Relaxed point defects in Sr3O4Tl2 (P-3m1)

Each is one defect in a periodic cell, named by the atoms that it adds and removes. Nearby atoms may have rearranged, and its site needn't be the most stable one. Unless it was free, the lattice is the bulk crystal's, which may come from another functional.

One O vacancy (O27Sr21Tl14, charge +2), relaxed in r2SCAN+rVV10:
62
Lattice="7.2351 6.2657 0 -1.8088 9.3986 0 0 0 15.0439" pbc="T T T"
O 1.814 5.219 1.507
O 3.639 8.349 1.524
O 1.809 11.466 1.519
O 5.426 11.491 1.523
O 0.005 2.049 1.559
O 5.46 5.233 1.559
O -0.02 8.367 1.566
Sr 5.336 7.359 2.898
Sr 0.11 10.495 2.899
Sr 5.431 13.453 2.899
Sr 0.027 4.156 2.987
Sr 3.63 4.184 2.987
Sr 1.803 7.295 2.994
Sr 3.625 10.432 3.017
O 1.791 3.103 4.436
O 3.667 6.235 4.442
O 0.008 6.29 4.435
O 1.784 9.376 4.446
O 5.468 9.365 4.427
O 3.641 12.544 4.429
Tl 1.833 5.205 5.927
Tl 1.802 11.43 5.946
Tl 5.434 11.503 5.947
Tl 0.016 2.215 5.988
Tl 5.314 5.106 6.008
Tl 0.145 8.257 6.016
Tl 3.687 8.331 5.956
Tl -0.015 4.181 9.111
Tl 3.614 4.202 9.12
Tl 1.783 7.338 9.11
Tl 5.422 7.335 9.108
Tl -0.016 10.454 9.11
Tl 3.604 10.466 9.098
Tl 5.398 13.597 9.112
O 1.818 3.155 10.595
O -0.006 6.263 10.589
O 3.589 6.295 10.586
O 7.225 6.278 10.622
O 1.794 9.398 10.605
O 5.428 9.407 10.607
O 3.604 12.554 10.614
Sr -0.002 2.099 12.037
Sr 1.804 5.23 12.03
Sr 5.418 5.238 12.035
Sr -0.011 8.365 12.037
Sr 3.617 8.373 12.031
Sr 1.804 11.494 12.028
Sr 5.417 11.495 12.028
O 1.809 7.311 13.546
O 5.418 13.573 13.548
O -0.001 4.187 13.552
O 3.615 4.179 13.551
O 5.423 7.319 13.555
O 0.006 10.447 13.554
O 3.613 10.45 13.554
Sr 1.807 3.151 15.009
Sr 0.015 6.27 15.01
Sr 3.605 6.258 15.009
Sr -1.803 9.394 15.026
Sr 1.819 9.385 15.008
Sr 5.429 9.414 15.003
Sr 3.611 12.533 15.013

One O vacancy (O27Sr21Tl14, charge +1, atomic moments summing to 0.4 μB), relaxed in r2SCAN+rVV10:
62
Lattice="7.2351 6.2657 0 -1.8088 9.3986 0 0 0 15.0439" pbc="T T T"
O 0.004 2.056 1.535
O 1.814 5.218 1.491
O 5.452 5.233 1.535
O 3.636 8.347 1.512
O -0.016 8.367 1.543
O 1.804 11.472 1.511
O 5.428 11.493 1.509
Sr 5.354 7.352 2.913
Sr 0.086 10.485 2.919
Sr 5.43 13.474 2.915
Sr 0.024 4.154 2.994
Sr 3.629 4.189 2.991
Sr 1.799 7.297 2.994
Sr 3.625 10.435 3.006
O 1.805 3.116 4.416
O -0.005 6.263 4.392
O 3.653 6.26 4.41
O 1.8 9.387 4.401
O 5.445 9.375 4.396
O 3.632 12.535 4.397
Tl 1.845 5.224 5.928
Tl 3.649 8.338 5.936
Tl 1.812 11.459 5.924
Tl 5.448 11.48 5.924
Tl 0.003 2.142 5.96
Tl 5.38 5.148 5.962
Tl 0.094 8.283 5.969
Tl -0.007 4.18 9.114
Tl 3.613 4.196 9.124
Tl 1.783 7.33 9.116
Tl 5.417 7.324 9.127
Tl -0.013 10.454 9.125
Tl 3.606 10.462 9.111
Tl 5.413 13.592 9.125
O 1.802 3.14 10.628
O -0.007 6.274 10.626
O 3.61 6.281 10.629
O 7.23 6.275 10.641
O 1.799 9.406 10.63
O 5.425 9.407 10.628
O 3.614 12.546 10.635
Sr -0.003 2.098 12.046
Sr 1.807 5.229 12.034
Sr 5.42 5.235 12.044
Sr -0.008 8.365 12.045
Sr 3.618 8.364 12.042
Sr 1.801 11.497 12.037
Sr 5.423 11.495 12.039
O 0.001 4.185 13.561
O 3.617 4.178 13.561
O 1.806 7.312 13.555
O 5.428 7.317 13.562
O 0.005 10.444 13.56
O 3.612 10.449 13.559
O 5.418 13.575 13.557
Sr 1.809 3.14 15.019
Sr 0.007 6.27 15.021
Sr 3.61 6.264 15.016
Sr -1.802 9.395 15.037
Sr 1.816 9.39 15.02
Sr 5.426 9.412 15.013
Sr 3.614 12.53 15.025

One Sr vacancy (O28Sr20Tl14, charge -2), loosely relaxed in r2SCAN+rVV10:
62
Lattice="7.2351 6.2657 0 -1.8088 9.3986 0 0 0 15.0439" pbc="T T T"
Sr 3.57 6.233 0.01
Sr 1.853 9.385 0.004
O -0.001 2.088 1.488
O 1.788 5.213 1.537
O 5.436 5.194 1.503
O 3.634 8.34 1.535
O 0.005 8.369 1.54
O 1.832 11.5 1.508
O 5.406 11.497 1.503
Sr -0.01 4.176 2.944
Sr 5.432 7.291 2.944
Sr 0.014 10.448 2.942
Sr 3.61 4.168 2.962
Sr 1.817 7.304 2.987
Sr 3.634 10.431 2.964
Sr 5.431 13.582 2.968
O 1.791 3.139 4.381
O 0.004 6.26 4.4
O 3.629 6.253 4.405
O -1.782 9.406 4.382
O 1.816 9.395 4.399
O 5.437 9.367 4.381
O 3.625 12.524 4.401
Tl 0.017 2.072 5.908
Tl 1.818 5.196 5.92
Tl 5.457 5.208 5.918
Tl 0.009 8.349 5.914
Tl 3.647 8.34 5.914
Tl 1.812 11.479 5.913
Tl 5.443 11.461 5.912
Tl 3.66 4.24 9.126
Tl 3.53 10.502 9.122
Tl 5.414 13.518 9.123
Tl -0.004 4.123 9.177
Tl 1.794 7.335 9.193
Tl 5.463 7.371 9.181
Tl -0.089 10.497 9.185
O 1.968 3.243 10.486
O 5.247 9.524 10.47
O 5.409 15.49 10.477
O 0.003 6.266 10.658
O 3.607 6.302 10.665
O 1.775 9.407 10.666
O 3.606 12.545 10.683
Sr 5.456 5.293 12.046
Sr 1.757 5.177 12.058
Sr -0.042 8.431 12.059
Sr 3.684 8.365 12.053
Sr 5.449 11.438 12.057
Sr 1.733 11.506 12.053
O 3.588 4.164 13.56
O 1.808 7.319 13.555
O 3.644 10.436 13.56
O 5.409 13.616 13.56
O 0.001 4.356 13.677
O 5.264 7.229 13.68
O 0.146 10.361 13.677
Sr -0.005 0.071 14.943
Sr 1.757 3.1 14.947
Sr 5.484 9.38 14.942
Sr -0.011 6.325 15.042
Sr 3.611 12.531 14.991

One Tl vacancy (O28Sr21Tl13, charge -1), relaxed in r2SCAN+rVV10:
62
Lattice="7.2351 6.2657 0 -1.8088 9.3986 0 0 0 15.0439" pbc="T T T"
Sr 0.006 0.006 0.03
Sr 1.804 3.138 0.025
Sr 0.006 6.254 0.017
Sr 3.625 6.277 0.016
Sr 1.8 9.401 0.019
Sr 5.426 9.393 0.025
O 1.794 11.503 1.449
O 5.43 11.462 1.449
O 0.004 2.09 1.5
O 1.809 5.229 1.477
O 5.45 5.229 1.453
O 3.616 8.344 1.477
O 0.014 8.353 1.475
Sr 3.663 4.21 2.966
Sr 1.814 7.303 3.001
Sr 3.572 10.455 2.96
Sr 5.448 13.514 2.961
Sr 0.013 4.12 3.076
Sr 5.479 7.331 3.076
Sr -0.041 10.458 3.076
O 1.953 3.204 4.347
O 5.301 9.471 4.337
O 5.435 15.496 4.348
O 0.021 6.228 4.39
O 3.647 6.287 4.393
O 1.787 9.396 4.383
O 3.626 12.528 4.382
Tl 1.83 5.143 5.893
Tl 5.523 5.245 5.893
Tl -0.04 8.363 5.889
Tl 3.683 8.386 5.888
Tl 5.426 11.39 5.879
Tl 1.755 11.527 5.879
Tl -0.008 4.178 9.111
Tl 3.611 4.195 9.123
Tl 1.793 7.324 9.11
Tl 5.424 7.327 9.116
Tl -0.03 10.464 9.118
Tl 3.602 10.462 9.122
Tl 5.412 13.583 9.123
O -0.004 6.252 10.639
O 3.626 6.284 10.641
O 1.784 9.416 10.637
O 1.804 3.145 10.654
O 7.23 6.27 10.655
O 5.42 9.409 10.654
O 3.613 12.541 10.658
Sr -0.004 2.095 12.071
Sr 1.813 5.23 12.068
Sr 5.426 5.233 12.068
Sr -0.007 8.354 12.06
Sr 3.61 8.366 12.063
Sr 1.798 11.498 12.066
Sr 5.424 11.492 12.069
O -0.001 4.181 13.546
O 3.616 4.184 13.547
O 1.806 7.317 13.54
O 5.424 7.316 13.546
O -0.002 10.443 13.547
O 3.612 10.443 13.542
O 5.43 13.584 13.546
Sr 3.623 12.531 15.035

One interstitial O atom (O29Sr21Tl14, charge -2), relaxed in r2SCAN+rVV10:
64
Lattice="7.2351 6.2657 0 -1.8088 9.3986 0 0 0 15.0439" pbc="T T T"
Sr 1.808 3.131 0.007
Sr -0.005 6.278 0.006
Sr 3.621 6.267 0.009
Sr -1.808 9.397 -0.001
O 5.45 11.488 1.449
O -0.003 2.071 1.475
O 1.808 5.22 1.467
O 5.446 5.229 1.477
O 3.611 8.335 1.45
O -0.009 8.37 1.48
O 1.797 11.498 1.45
Sr 3.625 10.438 2.905
Sr 0.018 4.122 2.987
Sr 3.661 4.205 2.983
Sr 1.766 7.317 2.982
Sr 5.43 7.301 3.011
Sr 0.003 10.446 3.013
Sr 5.434 13.568 3.006
O 1.922 3.152 4.326
O -0.027 6.16 4.319
O 3.553 6.336 4.315
O 5.358 9.406 4.309
O 1.866 9.453 4.31
O 3.654 12.452 4.308
O -1.8 9.392 4.409
Tl 3.586 8.365 5.827
Tl 5.439 11.428 5.838
Tl 1.873 11.514 5.84
Tl 1.823 5.216 5.881
Tl -0.005 8.345 6.029
Tl 0.02 2.075 6.056
Tl 5.45 5.229 6.075
O 0 0 7.52
Tl 5.43 7.322 9.014
Tl -0.027 10.44 8.965
Tl 5.405 13.594 8.981
Tl -0.015 4.24 9.2
Tl 3.549 4.155 9.201
Tl 1.836 7.304 9.212
Tl 3.599 10.454 9.159
O 7.224 6.276 10.631
O 1.768 3.218 10.731
O 3.556 6.219 10.729
O 0.066 6.263 10.732
O 1.87 9.332 10.725
O 5.45 9.509 10.719
O 3.501 12.516 10.715
Sr -0.012 2.102 12.033
Sr 5.417 5.225 12.025
Sr -0.007 8.368 12.032
Sr 1.799 5.23 12.136
Sr 3.658 8.353 12.061
Sr 1.759 11.463 12.054
Sr 5.407 11.545 12.054
O -0.024 4.179 13.594
O 3.628 4.168 13.59
O 1.813 7.332 13.59
O 5.435 7.298 13.564
O -0.024 10.443 13.564
O 3.612 10.453 13.572
O 5.422 13.597 13.561
Sr 1.802 9.399 15.03
Sr 5.422 9.395 15.03
Sr 3.619 12.539 15.038

One interstitial O atom (O29Sr21Tl14, charge -1, atomic moments summing to 0.9 μB), loosely relaxed in r2SCAN+rVV10:
64
Lattice="7.2351 6.2657 0 -1.8088 9.3986 0 0 0 15.0439" pbc="T T T"
Sr 1.805 3.139 0.005
Sr -0.005 6.275 0
Sr 3.617 6.276 0.009
Sr 7.234 6.265 0
O -0.006 2.094 1.49
O 1.797 5.226 1.482
O 5.433 5.23 1.48
O 3.606 8.345 1.472
O -0.01 8.37 1.482
O 1.795 11.492 1.46
O 5.435 11.483 1.473
Sr 3.597 10.432 2.939
Sr -0.002 4.164 3.003
Sr 3.638 4.203 2.983
Sr 1.77 7.319 2.977
Sr 5.426 7.311 3.011
Sr -0.012 10.464 2.993
Sr 5.41 13.571 2.984
O 1.885 3.167 4.346
O 3.557 6.332 4.337
O 5.351 9.417 4.34
O 3.629 12.463 4.331
O -0.036 6.252 4.392
O -1.8 9.391 4.402
O 1.793 9.416 4.389
Tl 1.814 5.243 5.903
Tl 3.591 8.349 5.871
Tl -0.102 8.417 5.92
Tl 1.831 11.517 5.874
Tl 5.4 11.458 5.876
Tl -0.003 2.16 6.018
Tl 5.372 5.201 6.026
O -1.805 9.398 7.518
Tl 0.052 10.468 9.015
Tl 5.426 13.507 9.022
Tl 5.524 7.252 9.117
Tl 3.609 10.427 9.136
Tl 0.023 4.211 9.165
Tl 3.592 4.152 9.167
Tl 1.832 7.319 9.168
O 7.223 6.277 10.637
O 5.458 9.418 10.648
O 1.794 3.207 10.708
O 0.073 6.253 10.7
O 3.629 6.253 10.651
O 1.867 9.335 10.703
O 3.537 12.502 10.695
Sr 5.433 5.206 12.046
Sr -0.003 8.358 12.029
Sr 5.427 11.504 12.038
Sr 0.012 2.099 12.054
Sr 1.827 5.236 12.102
Sr 3.654 8.349 12.067
Sr 1.782 11.465 12.056
O 5.426 13.576 13.546
O -0.012 4.184 13.571
O 3.631 4.174 13.582
O 1.815 7.322 13.57
O 5.438 7.298 13.56
O -0.014 10.44 13.562
O 3.624 10.447 13.556
Sr 1.807 9.393 15.027
Sr 5.421 9.396 15.038
Sr 3.622 12.531 15.038

One interstitial O atom (O29Sr21Tl14, charge -3, atomic moments summing to 0.5 μB), relaxed in r2SCAN+rVV10:
64
Lattice="7.2351 6.2657 0 -1.8088 9.3986 0 0 0 15.0439" pbc="T T T"
Sr 1.803 3.129 0.004
Sr -0.009 6.277 0.01
Sr 3.625 6.272 0.01
Sr 7.232 6.267 0.001
O 1.798 5.221 1.449
O 3.601 8.338 1.439
O 1.788 11.504 1.434
O 5.433 11.487 1.44
O -0.02 2.075 1.467
O 5.431 5.229 1.473
O -0.026 8.376 1.464
Sr 3.592 10.437 2.907
Sr -0.016 4.129 2.983
Sr 3.635 4.21 2.989
Sr 1.735 7.327 2.971
Sr 5.399 7.3 3.03
Sr -0.026 10.461 3.005
Sr 5.401 13.572 3.014
O 1.877 3.171 4.296
O -0.053 6.168 4.281
O 3.494 6.337 4.283
O 5.322 9.416 4.281
O 1.811 9.459 4.27
O 3.604 12.447 4.277
O 7.227 6.275 4.366
Tl 1.836 11.497 5.843
Tl 1.791 5.209 5.865
Tl 3.576 8.36 5.858
Tl 5.405 11.464 5.86
Tl -0.041 8.328 6
Tl -0.03 2.086 6.083
Tl 5.447 5.264 6.154
O -0.001 0.002 7.521
Tl -0.021 10.404 8.887
Tl 5.466 7.341 9.04
Tl 5.453 13.582 8.957
Tl 0.018 4.203 9.18
Tl 3.588 4.172 9.196
Tl 1.847 7.308 9.18
Tl 3.631 10.46 9.175
O -1.804 9.394 10.673
O 3.545 12.497 10.745
O 1.82 3.223 10.762
O 3.61 6.21 10.768
O 0.102 6.253 10.758
O 1.929 9.331 10.757
O 5.475 9.501 10.761
Sr 0.024 2.098 12.023
Sr 5.448 5.209 12.033
Sr 0.025 8.369 12.009
Sr 1.831 5.232 12.134
Sr 3.687 8.34 12.073
Sr 1.786 11.457 12.053
Sr 5.442 11.542 12.057
O -0.011 4.179 13.602
O 3.638 4.165 13.608
O 1.818 7.33 13.604
O 5.454 7.294 13.574
O -0.012 10.438 13.569
O 3.626 10.45 13.588
O 5.442 13.596 13.572
Sr 1.802 9.401 15.026
Sr 5.425 9.39 15.031
Sr 3.623 12.538 15.037

One interstitial Sr atom (O28Sr22Tl14, charge +2), relaxed in r2SCAN+rVV10:
64
Lattice="7.2351 6.2657 0 -1.8088 9.3986 0 0 0 15.0439" pbc="T T T"
O -0.048 2.123 1.427
O 5.382 5.248 1.429
O 1.753 5.26 1.433
O -0.059 8.379 1.425
O 3.57 8.387 1.429
O 1.765 11.511 1.425
O 5.389 11.514 1.444
Sr -0.061 10.459 2.845
Sr -0.03 4.199 2.894
Sr 3.56 4.226 2.854
Sr 5.375 7.345 2.872
Sr 1.742 7.354 2.863
Sr 3.591 10.458 2.855
Sr 5.351 13.616 2.874
O -0.05 6.331 4.317
O 3.548 6.302 4.293
O 7.17 6.294 4.345
O 5.401 9.424 4.326
O 1.823 3.105 4.395
O 1.737 9.518 4.37
O 3.482 12.533 4.363
Tl -0.03 2.075 5.728
Tl 3.451 8.285 5.671
Tl 5.4 11.663 5.662
Tl 1.731 5.266 5.837
Tl 5.365 5.31 5.848
Tl -0.086 8.376 5.849
Sr 1.772 11.514 5.785
Tl 5.217 9.549 7.805
Tl 3.505 4.298 9.089
Tl 1.777 7.435 9.061
Tl -0.201 10.5 9.079
Tl 2.974 10.796 9.094
Tl 5.418 13.509 9.054
Tl 0.265 4.343 9.235
Tl 5.431 7.03 9.22
O 5.458 9.373 10.534
O 3.588 6.234 10.587
O 0.007 6.308 10.602
O -1.805 9.391 10.594
O 1.749 9.47 10.61
O 3.524 12.55 10.582
O 1.801 3.17 10.652
Sr -0.041 2.121 12.031
Sr -0.021 8.377 12.035
Sr 3.611 8.398 11.972
Sr 5.386 11.474 11.967
Sr 5.404 5.208 12.063
Sr 1.788 5.268 12.09
Sr 1.74 11.525 12.104
O -0.045 4.205 13.486
O 3.587 4.212 13.521
O 1.784 7.346 13.488
O 5.386 7.331 13.475
O -0.049 10.464 13.515
O 3.592 10.463 13.475
O 5.391 13.583 13.475
Sr 1.76 3.167 14.991
Sr -0.056 6.287 14.972
Sr 3.582 6.309 14.978
Sr 7.189 6.289 14.969
Sr 1.775 9.417 14.964
Sr 5.387 9.428 14.96
Sr 3.586 12.551 14.978

One interstitial Sr atom (O28Sr22Tl14, charge +1, atomic moments summing to 0.6 μB), relaxed in r2SCAN+rVV10:
64
Lattice="7.2351 6.2657 0 -1.8088 9.3986 0 0 0 15.0439" pbc="T T T"
O -0.048 2.132 1.42
O 1.755 5.269 1.427
O 5.393 5.251 1.423
O -0.06 8.384 1.436
O 3.573 8.388 1.426
O 1.763 11.517 1.419
O 5.39 11.518 1.439
Sr 3.561 4.231 2.839
Sr -0.029 4.205 2.902
Sr 5.376 7.342 2.874
Sr 1.749 7.366 2.889
Sr -0.079 10.464 2.854
Sr 3.586 10.457 2.859
Sr 5.354 13.591 2.902
O -0.046 6.317 4.337
O 3.559 6.296 4.278
O 7.158 6.281 4.328
O 5.395 9.416 4.319
O 1.822 3.135 4.358
O 1.724 9.521 4.359
O 3.468 12.504 4.35
Tl 3.515 8.32 5.744
Sr 1.721 11.521 5.748
Tl -0.096 2.113 5.79
Tl 5.364 5.243 5.772
Tl 1.738 5.28 5.812
Tl 5.391 11.53 5.795
Tl -0.104 8.367 5.852
Tl 5.142 9.307 8.426
Tl 5.529 6.508 8.913
Tl 2.836 10.942 8.933
Tl 3.425 4.329 9.034
Tl -0.288 10.543 9.044
Tl 5.441 13.34 9.005
Tl 0.322 4.462 9.137
Tl 1.859 7.504 9.078
O 0.046 6.328 10.605
O 3.557 6.298 10.588
O -1.782 9.396 10.606
O 1.783 9.498 10.57
O 3.53 12.554 10.558
O 1.77 3.194 10.65
O 5.493 9.488 10.703
Sr 3.635 8.42 11.948
Sr -0.036 2.127 12.015
Sr 5.403 5.246 12.012
Sr -0.005 8.401 12.006
Sr 5.391 11.531 11.994
Sr 1.793 5.279 12.077
Sr 1.758 11.537 12.057
O -0.037 4.226 13.514
O 3.598 4.222 13.511
O 5.386 7.337 13.487
O 1.787 7.359 13.492
O -0.026 10.475 13.51
O 3.587 10.487 13.49
O 5.392 13.625 13.481
Sr 1.762 3.171 14.977
Sr -0.047 6.308 14.978
Sr 3.586 6.322 14.968
Sr 7.194 6.297 14.96
Sr 1.781 9.427 14.961
Sr 5.389 9.438 14.955
Sr 3.588 12.567 14.969

One interstitial Tl atom (O28Sr21Tl15, charge +3), relaxed in r2SCAN+rVV10:
64
Lattice="7.2351 6.2657 0 -1.8088 9.3986 0 0 0 15.0439" pbc="T T T"
Sr 1.81 9.401 0.013
Sr 5.42 9.397 0.006
Sr 3.619 12.534 0.011
O 0.008 2.096 1.488
O 1.812 5.218 1.491
O 5.412 5.217 1.493
O 0.007 8.342 1.493
O 3.621 8.371 1.509
O 1.819 11.474 1.512
O 5.415 11.482 1.509
Sr 3.589 4.143 2.922
Sr -0.003 4.208 2.918
Sr 1.848 7.292 2.924
Sr 5.43 7.31 2.908
Sr 0.004 10.422 2.921
Sr 5.429 13.575 2.923
Sr 3.621 10.441 2.985
O 7.224 6.268 4.33
O 1.75 3.112 4.415
O 3.66 6.21 4.418
O 0.036 6.297 4.409
O 1.827 9.346 4.431
O 5.473 9.407 4.439
O 3.579 12.557 4.445
Tl -0.004 2.191 5.643
Tl 5.33 5.15 5.655
Tl 0.163 8.256 5.708
Tl 1.819 5.196 5.946
Tl 1.743 11.411 5.949
Tl 3.706 8.306 5.965
Tl 5.439 11.56 5.953
Tl 7.233 6.268 7.521
Tl -0.015 4.11 9.086
Tl 3.681 4.256 9.091
Tl 1.717 7.363 9.075
Tl 3.603 10.474 9.095
Tl 5.259 7.413 9.335
Tl 0.093 10.517 9.384
Tl 5.427 13.478 9.396
O 1.844 3.111 10.594
O -0.051 6.262 10.601
O 3.595 6.322 10.609
O 5.387 9.373 10.631
O 1.763 9.459 10.622
O 3.674 12.557 10.625
O -1.8 9.401 10.711
Sr -0.007 2.094 12.118
Sr 1.799 5.229 12.054
Sr 5.419 5.246 12.12
Sr -0.006 8.357 12.132
Sr 3.575 8.378 12.114
Sr 1.836 11.526 12.119
Sr 5.426 11.461 12.124
O 0.008 4.187 13.531
O 3.603 4.196 13.527
O 1.803 7.298 13.532
O 5.415 7.326 13.546
O 0.012 10.451 13.548
O 3.61 10.45 13.549
O 5.416 13.573 13.552
Sr 1.803 3.136 15.027
Sr 0.004 6.27 15.033
Sr 3.614 6.267 15.03
Sr 7.232 6.269 15.042

One interstitial Tl atom (O28Sr21Tl15, charge +1), relaxed in r2SCAN+rVV10:
64
Lattice="7.2351 6.2657 0 -1.8088 9.3986 0 0 0 15.0439" pbc="T T T"
O 0.049 2.054 1.444
O 1.856 5.182 1.432
O 5.484 5.198 1.437
O 0.056 8.321 1.414
O 3.682 8.325 1.447
O 1.872 11.448 1.432
O 5.486 11.451 1.45
Sr 0.044 4.131 2.92
Sr 3.669 4.139 2.897
Sr 1.846 7.256 2.858
Sr 5.485 7.288 2.925
Sr 0.078 10.4 2.865
Sr 3.684 10.402 2.916
Sr 5.478 13.571 2.868
O 1.885 3.08 4.305
O 3.646 6.212 4.297
O 0.056 6.257 4.299
O 1.842 9.349 4.281
O -1.727 9.355 4.323
O 3.665 12.533 4.299
O 5.479 9.367 4.36
Tl 0.298 1.913 5.723
Tl 3.459 8.199 5.673
Tl 5.478 11.692 5.673
Tl 0.074 8.307 5.848
Tl 1.85 5.134 5.855
Tl 5.446 5.22 5.864
Tl 1.914 11.438 5.857
Tl 5.484 9.362 7.479
Tl 3.656 4.155 9.114
Tl 1.883 7.328 9.11
Tl 0.014 10.424 9.103
Tl 5.52 13.512 9.098
Tl 3.443 10.55 9.247
Tl 0.268 4.264 9.288
Tl 5.49 7.043 9.289
O 5.488 9.366 10.607
O 3.652 12.51 10.641
O 1.889 3.115 10.678
O 3.677 6.207 10.662
O 0.086 6.253 10.664
O -1.742 9.333 10.662
O 1.848 9.387 10.66
Sr 0.049 2.063 12.047
Sr 3.688 8.333 12.043
Sr 5.482 11.445 12.041
Sr 1.888 5.208 12.102
Sr 5.492 5.16 12.095
Sr 0.061 8.325 12.066
Sr 1.846 11.468 12.099
O 0.054 4.143 13.516
O 1.875 7.284 13.528
O 5.483 7.279 13.515
O 0.052 10.415 13.53
O 3.681 10.412 13.515
O 5.483 13.534 13.526
O 3.679 4.147 13.552
Sr 1.855 3.104 15.014
Sr 0.048 6.225 14.994
Sr 3.683 6.243 15.014
Sr -1.754 9.374 14.994
Sr 1.878 9.362 14.993
Sr 5.484 9.369 15.002
Sr 3.679 12.487 15.011

One interstitial Tl atom (O28Sr21Tl15, charge +2, atomic moments summing to 0.8 μB), relaxed in r2SCAN+rVV10:
64
Lattice="7.2351 6.2657 0 -1.8088 9.3986 0 0 0 15.0439" pbc="T T T"
Sr 1.802 9.403 0.005
Sr 5.428 9.398 0.006
Sr 3.62 12.537 0.004
O 0.003 2.089 1.489
O 1.808 5.223 1.47
O 5.425 5.218 1.489
O 0.001 8.349 1.488
O 3.621 8.364 1.487
O 1.811 11.475 1.492
O 5.413 11.493 1.494
Sr -0.005 4.209 2.907
Sr 3.589 4.152 2.906
Sr 1.839 7.296 2.914
Sr 5.429 7.306 2.928
Sr -0.005 10.426 2.939
Sr 5.432 13.584 2.944
Sr 3.617 10.437 2.967
O 1.78 3.138 4.375
O 3.622 6.23 4.369
O 0.03 6.273 4.385
O 7.224 6.271 4.367
O 1.826 9.365 4.387
O 5.446 9.423 4.386
O 3.583 12.534 4.387
Tl -0.005 2.259 5.675
Tl 5.271 5.127 5.68
Tl 0.197 8.236 5.73
Tl 1.822 5.202 5.921
Tl 3.682 8.325 5.929
Tl 1.769 11.426 5.92
Tl 5.415 11.539 5.93
Tl 7.232 6.27 7.521
Tl 0.009 4.13 9.111
Tl 3.654 4.243 9.12
Tl 1.742 7.344 9.112
Tl 3.601 10.466 9.12
Tl 5.225 7.434 9.311
Tl 0.152 10.541 9.359
Tl 5.428 13.411 9.366
O 1.84 3.133 10.652
O -0.022 6.246 10.654
O 3.598 6.304 10.655
O -1.802 9.399 10.673
O 1.8 9.439 10.672
O 5.394 9.396 10.656
O 3.643 12.529 10.664
Sr -0.007 2.086 12.098
Sr 1.806 5.229 12.072
Sr 5.429 5.24 12.101
Sr -0.007 8.362 12.112
Sr 3.583 8.373 12.126
Sr 1.834 11.519 12.135
Sr 5.428 11.46 12.132
O 0.009 4.177 13.546
O 3.611 4.195 13.548
O 1.802 7.303 13.552
O 5.422 7.319 13.551
O 0 10.45 13.55
O 3.616 10.445 13.57
O 5.421 13.578 13.552
Sr -0.001 0.003 15.041
Sr 1.802 3.131 15.035
Sr -0.004 6.271 15.035
Sr 3.621 6.265 15.036

O in place of one Sr atom (O29Sr20Tl14, charge -2), loosely relaxed in r2SCAN+rVV10:
63
Lattice="7.2351 6.2657 0 -1.8088 9.3986 0 0 0 15.0439" pbc="T T T"
Sr 3.457 6.169 0.08
O -0.008 2.089 1.457
O 5.407 5.189 1.496
O 3.617 8.319 1.545
O -0.004 8.397 1.518
O 1.822 11.508 1.496
O 5.407 11.481 1.476
O 1.764 5.208 1.554
Sr -0.019 4.175 2.941
Sr 5.431 7.286 2.925
Sr 3.628 10.434 2.946
Sr 0.003 10.456 2.934
Sr 5.416 13.584 2.941
Sr 3.602 4.149 2.979
Sr 1.789 7.308 3.007
O 1.772 3.137 4.373
O -0.026 6.262 4.39
O 3.622 6.254 4.39
O -1.787 9.397 4.366
O 1.811 9.406 4.387
O 5.424 9.361 4.362
O 3.627 12.522 4.39
Tl 0.006 2.069 5.884
Tl 1.804 5.198 5.909
Tl 5.448 5.206 5.914
Tl 3.649 8.337 5.904
Tl 0 8.353 5.908
Tl 1.807 11.473 5.912
Tl 5.434 11.457 5.913
Tl 3.681 4.256 9.11
Tl 3.544 10.548 9.075
Tl 5.445 13.512 9.083
Tl 0.017 4.152 9.15
Tl 1.819 7.36 9.173
Tl 5.49 7.393 9.154
Tl -0.055 10.517 9.16
O 5.231 9.584 10.391
O 5.461 15.457 10.395
O 2 3.268 10.472
O 0.041 6.289 10.64
O 3.639 6.328 10.661
O 1.823 9.411 10.658
O 3.631 12.587 10.686
Sr 5.499 5.328 12.008
Sr 3.72 8.39 12.03
Sr -0.011 8.46 12.044
Sr 5.493 11.448 12.027
Sr 1.757 11.518 12.038
Sr 1.789 5.207 12.059
O 6.13 7.74 12.995
O 3.687 10.448 13.538
O 5.41 13.646 13.542
O 3.594 4.162 13.567
O 1.812 7.326 13.561
O 0.031 4.42 13.675
O 0.213 10.359 13.671
O 5.069 7.116 13.83
Sr 0.019 0.082 14.922
Sr 1.74 3.08 14.898
Sr 5.505 9.403 14.915
Sr -0.031 6.357 15.038
Sr 1.899 9.385 15.033
Sr 3.614 12.544 14.984

O in place of one Sr atom (O29Sr20Tl14, charge -4), relaxed in r2SCAN+rVV10:
63
Lattice="7.2351 6.2657 0 -1.8088 9.3986 0 0 0 15.0439" pbc="T T T"
Sr 3.593 6.223 0.038
Sr -0.02 6.315 0.038
Sr 1.866 9.393 0.04
O 0.001 2.085 1.506
O 1.833 11.5 1.547
O 5.41 11.488 1.545
O 1.8 5.216 1.574
O 5.437 5.194 1.551
O 3.632 8.337 1.577
O 0.013 8.365 1.574
Sr -0.01 4.168 2.977
Sr 3.616 4.161 3.01
Sr 1.816 7.3 3.036
Sr 5.445 7.289 2.979
Sr 3.635 10.438 3.011
Sr 0.009 10.456 2.972
Sr 5.433 13.575 3.007
O 1.771 3.151 4.376
O -0.005 6.232 4.402
O 3.659 6.259 4.408
O 5.436 9.345 4.373
O -1.76 9.408 4.377
O 1.79 9.42 4.383
O 3.63 12.529 4.424
Tl 0.016 2.055 5.938
Tl 1.817 5.199 5.964
Tl 5.477 5.211 5.985
Tl 3.645 8.338 5.961
Tl 0.042 8.351 5.955
Tl 5.458 11.435 5.986
Tl 1.791 11.483 5.969
Tl 3.876 4.423 9.113
Tl 5.314 7.8 9.117
Tl 3.216 10.6 9.116
Tl 5.469 13.214 9.107
Tl 0.382 4.031 9.151
Tl -0.383 10.205 9.156
Tl 1.791 7.338 9.255
O -0.062 2.096 10.243
O 4.774 9.687 10.433
O 2.317 3.532 10.453
O 5.528 14.995 10.454
O 3.6 12.556 10.749
O 0.085 6.198 10.764
O 3.623 6.387 10.759
O 1.704 9.371 10.78
Sr 5.506 5.341 11.991
Sr 5.466 11.387 12
Sr 1.684 11.511 12.012
Sr 1.817 5.191 12.112
Sr -0.029 8.362 12.119
Sr 3.645 8.388 12.113
O 3.602 4.144 13.639
O 3.655 10.455 13.635
O 5.402 13.605 13.633
O 0.005 4.34 13.74
O 5.286 7.235 13.739
O 1.815 7.311 13.665
O 0.138 10.359 13.748
Sr -0.009 0.052 14.971
Sr 1.768 3.1 14.976
Sr 5.479 9.381 14.97
Sr 3.622 12.536 15.013
